Relaxed surfaces of SGe2Se (R3m)

Miller indices refer to the conventional cell with roughly a = 3.8 Å, c = 20.1 Å. A slab's termination, or an adsorbate's site, needn't be the most stable one. Unless it was free, the lattice is the bulk crystal's, which may come from another functional.

A (10-17) slab (14 Ge, 7 S and 7 Se atoms), relaxed in r2SCAN with the first 12 atoms held:
28
Lattice="3.8213 0 0 -1.9106 10.5489 0 0 0 28.7333" pbc="T T F"
Ge 1.911 4.897 11.459
S 0 3.263 11.596
Ge 1.911 0.906 12.51
Se 1.911 9.71 12.765
Ge 0 7.32 13.714
S 1.911 5.686 13.851
Ge 0 3.328 14.764
Se 1.911 1.584 15.019
Ge 1.911 9.742 15.969
S 0 8.108 16.105
Ge 1.911 5.751 17.019
Se 0 4.006 17.274
Ge 1.911 0.021 7.297
S 1.911 9.038 7.503
Ge 0 6.155 8.054
Se 1.911 4.519 8.425
Ge 0 2.397 9.315
S 1.911 0.735 9.672
Ge 1.911 8.948 10.031
Se 0 7.204 10.417
Ge 1.911 1.55 18.229
S 0 0.021 18.764
Ge 0 8.237 19.158
Se 1.911 6.529 19.483
Ge 0 4.164 20.002
S 1.911 2.66 20.345
Ge 0 0.109 21.271
Se 0 8.994 21.6

A (1 0 -1 10) slab (14 Ge, 7 S and 7 Se atoms), relaxed in r2SCAN with the first 12 atoms held:
28
Lattice="3.8213 0 0 0 13.1658 0 0 0 25.289" pbc="T T F"
Ge 0 8.212 10.563
Ge 1.911 1.572 10.651
Se 1.911 6.537 11.113
S 0 13.151 11.066
Ge 1.911 10.985 12.37
Ge 0 4.345 12.458
S 1.911 2.758 12.872
Se 0 9.31 12.919
Ge 0 0.592 14.176
Ge 1.911 7.117 14.264
S 0 5.531 14.679
Se 1.911 12.083 14.726
Ge 0 2.486 7.211
Ge 1.911 9.236 7.362
Se 1.911 0.903 7.683
S 0 7.791 7.802
Ge 1.911 5.368 8.851
Ge 0 11.923 8.984
Se 0 3.718 9.541
S 1.911 10.37 9.622
Ge 1.911 3.326 15.778
Ge 0 9.839 15.829
Se 0 1.721 16.437
S 1.911 8.315 16.354
Ge 0 6.085 17.31
Ge 1.911 12.487 17.473
S 0 11.034 17.934
Se 1.911 4.559 18.005
